Relaxed crystal structures

K2BaIrO4 (I-4m2), relaxed in r2SCAN:
{"group": "I-4m2", "cell": {"a": 6.327, "c": 7.083}, "sites": [["K", "2a", 0, 0, 0], ["K", "2c", 0, 0.5, 0.25], ["Ba", "2b", 0, 0, 0.5], ["Ir", "2d", 0, 0.5, 0.75], ["O", "8h", 0.2871, 0.7871, 0.25]]}

K8Ba3PbIr4O16 (Fmm2), relaxed in r2SCAN:
{"group": "Fmm2", "cell": {"a": 12.821, "b": 12.456, "c": 14.338}, "sites": [["Pb", "4a", 0, 0, 0.0328], ["Ba", "4a", 0, 0, 0.4997], ["Ba", "8b", 0.25, 0.25, 0.2528], ["K", "4a", 0, 0, 0.2613], ["K", "4a", 0, 0, 0.7626], ["K", "8b", 0.25, 0.25, -0.0016], ["K", "8d", 0.2552, 0, 0.1227], ["K", "8c", 0, 0.2375, 0.8852], ["Ir", "8c", 0, 0.2457, 0.1251], ["Ir", "8d", 0.2564, 0, 0.8729], ["O", "16e", 0.1028, 0.1331, 0.1199], ["O", "16e", 0.1055, 0.351, 0.126], ["O", "16e", 0.1541, 0.1089, 0.8632], ["O", "16e", 0.3621, 0.1087, 0.8803]]}

K8Ba3CdIr4O16 (C2), relaxed in r2SCANh:
{"group": "C2", "cell": {"a": 16.383, "b": 8.861, "c": 8.935, "beta": 120.05}, "sites": [["K", "2a", 0, 0, 0], ["K", "2b", 0, 0.4792, 0.5], ["K", "4c", 0.1116, 0.2279, 0.378], ["K", "4c", 0.1197, 0.7511, 0.883], ["K", "4c", 0.2443, 0.9912, 0.7465], ["Ba", "2a", 0, 0.4853, 0], ["Ba", "4c", 0.2451, 0.496, 0.7542], ["Cd", "2b", 0, 0.9241, 0.5], ["Ir", "4c", 0.1185, 0.7346, 0.3814], ["Ir", "4c", 0.1309, 0.2453, 0.8892], ["O", "4c", 0.1414, 0.5263, 0.3956], ["O", "4c", 0.1192, 0.7522, 0.173], ["O", "4c", 0.1184, 0.4603, 0.8747], ["O", "4c", 0.1247, 0.248, 0.0974], ["O", "4c", 0.1186, 0.7304, 0.5954], ["O", "4c", 0.0783, 0.9421, 0.365], ["O", "4c", 0.1372, 0.2484, 0.6844], ["O", "4c", 0.1445, 0.0348, 0.9075]]}

K8Ba3HgIr4O16 (C2), relaxed in r2SCANh:
{"group": "C2", "cell": {"a": 17.044, "b": 8.834, "c": 9.079, "beta": 120.88}, "sites": [["K", "2a", 0, 0, 0], ["K", "2b", 0, 0.4338, 0.5], ["K", "4c", 0.1156, 0.2318, 0.3818], ["K", "4c", 0.1401, 0.7532, 0.8984], ["K", "4c", 0.2428, 0.001, 0.7495], ["Ba", "2a", 0, 0.4947, 0], ["Ba", "4c", 0.2438, 0.5043, 0.7485], ["Hg", "2b", 0, 0.7862, 0.5], ["Ir", "4c", 0.13, 0.7448, 0.3649], ["Ir", "4c", 0.1297, 0.2525, 0.8919], ["O", "4c", 0.1136, 0.5417, 0.3807], ["O", "4c", 0.1229, 0.7377, 0.1541], ["O", "4c", 0.1137, 0.466, 0.869], ["O", "4c", 0.1207, 0.256, 0.0938], ["O", "4c", 0.1343, 0.7585, 0.5996], ["O", "4c", 0.1525, 0.9475, 0.3937], ["O", "4c", 0.1439, 0.2554, 0.6978], ["O", "4c", 0.1482, 0.0415, 0.9202]]}
